Relaxed crystal structures

NiTe6O13 (R-3), relaxed in r2SCAN+U:
{"group": "R-3", "cell": {"a": 10.182, "c": 19.045}, "sites": [["Ni", "6c", 0, 0, 0.243], ["Te", "18f", 0.0638, 0.2332, 0.909], ["Te", "18f", 0.0829, 0.238, 0.4047], ["O", "6c", 0, 0, 0.4127], ["O", "18f", 0.0029, 0.2528, 0.5523], ["O", "18f", 0.0551, 0.1937, 0.8128], ["O", "18f", 0.0554, 0.1833, 0.0698], ["O", "18f", 0.0932, 0.8894, 0.3065]]}

Cs3NiO4 (Pnma), relaxed in r2SCAN+U:
{"group": "Pnma", "cell": {"a": 13.031, "b": 8.998, "c": 6.282}, "sites": [["Ni", "4c", 0.1497, 0.25, 0.3174], ["Cs", "4c", 0.4208, 0.25, 0.8595], ["Cs", "8d", 0.1482, 1.0076, 0.8366], ["O", "4c", 0.2376, 0.25, 0.101], ["O", "4c", 0.2247, 0.25, 0.5538], ["O", "8d", 0.0742, 0.0876, 0.3041]]}

Ba5Ni5O14 (P-3m1), relaxed in r2SCAN+U:
{"group": "P-3m1", "cell": {"a": 5.656, "c": 11.875}, "sites": [["Ba", "1a", 0, 0, 0], ["Ba", "2d", "1/3", "2/3", 0.223], ["Ba", "2d", "1/3", "2/3", 0.5878], ["Ni", "1b", 0, 0, 0.5], ["Ni", "2c", 0, 0, 0.2929], ["Ni", "2d", "1/3", "2/3", 0.8628], ["O", "2d", "1/3", "2/3", 0.0074], ["O", "6i", 0.1459, 0.8541, 0.3991], ["O", "6i", 0.8401, 0.1599, 0.2002]]}

CsNiO2 (P-1), relaxed in r2SCAN+U:
{"group": "P-1", "cell": {"a": 6.519, "b": 7.522, "c": 15.851, "alpha": 48.11, "beta": 96.07, "gamma": 76.25}, "sites": [["Cs", "2i", 0.6156, 0.6569, 0.1872], ["Cs", "2i", 0.6342, 0.6946, 0.52], ["Cs", "2i", 0.6762, 0.6976, 0.8718], ["Ni", "2i", -0.0056, -0.0211, 0.0847], ["Ni", "2i", -0.0227, -0.0223, 0.2506], ["Ni", "2i", -0.0063, -0.0063, 0.4165], ["O", "2i", 0.0434, 0.2192, 0.9417], ["O", "2i", 0.2009, 0.8344, 0.2236], ["O", "2i", 0.7676, 0.1071, 0.118], ["O", "2i", 0.1857, 0.864, 0.3756], ["O", "2i", 0.7798, 0.1056, 0.2918], ["O", "2i", 0.2038, 0.8712, 0.5449]]}

CsNiO2 (P-1), relaxed in r2SCAN+U:
{"group": "P-1", "cell": {"a": 6.581, "b": 7.564, "c": 26.669, "alpha": 46.38, "beta": 93.72, "gamma": 75.57}, "sites": [["Cs", "2i", 0.6129, 0.6488, 0.1136], ["Cs", "2i", 0.6109, 0.6711, 0.3134], ["Cs", "2i", 0.6324, 0.6864, 0.5143], ["Cs", "2i", 0.6539, 0.7086, 0.7127], ["Cs", "2i", 0.6773, 0.7027, 0.9211], ["Ni", "2i", 0.9936, 0.9779, 0.0508], ["Ni", "2i", 0.9687, 0.9705, 0.1505], ["Ni", "2i", 0.9739, 0.9792, 0.2502], ["Ni", "2i", 0.9776, 0.9877, 0.3501], ["Ni", "2i", 0.9967, 0.9949, 0.4502], ["O", "2i", 0.036, 0.2288, 0.9616], ["O", "2i", 0.1939, 0.8382, 0.1321], ["O", "2i", 0.7664, 0.0966, 0.0728], ["O", "2i", 0.1696, 0.86, 0.2238], ["O", "2i", 0.7682, 0.0864, 0.1775], ["O", "2i", 0.1769, 0.8701, 0.3233], ["O", "2i", 0.7733, 0.1015, 0.2759], ["O", "2i", 0.1879, 0.88, 0.4214], ["O", "2i", 0.7862, 0.1003, 0.3793], ["O", "2i", 0.2021, 0.8885, 0.5225]]}

CsNiO2 (C2/m), relaxed in r2SCAN+U:
{"group": "C2/m", "cell": {"a": 13.582, "b": 5.27, "c": 5.406, "beta": 114.99}, "sites": [["Cs", "4i", 0.313, 0, 0.3198], ["Ni", "2a", 0, 0, 0], ["Ni", "2c", 0, 0, 0.5], ["O", "4i", 0.0989, 0, 0.3469], ["O", "4i", 0.0985, 0, 0.8441]]}

CsNiO2 (Cmce), relaxed in r2SCAN+U:
{"group": "Cmce", "cell": {"a": 5.905, "b": 13.394, "c": 16.57}, "sites": [["Cs", "8f", 0, 0.2817, 0.0775], ["Cs", "8f", 0, 0.4208, 0.8346], ["Ni", "8f", 0, -0.0561, 0.0678], ["Ni", "8f", 0, -0.1667, 0.2021], ["O", "8f", 0, 0.0761, 1.0385], ["O", "8f", 0, -0.0296, 0.1738], ["O", "8f", 0, 0.808, 0.0921], ["O", "8e", 0.25, -0.2178, 0.25]]}
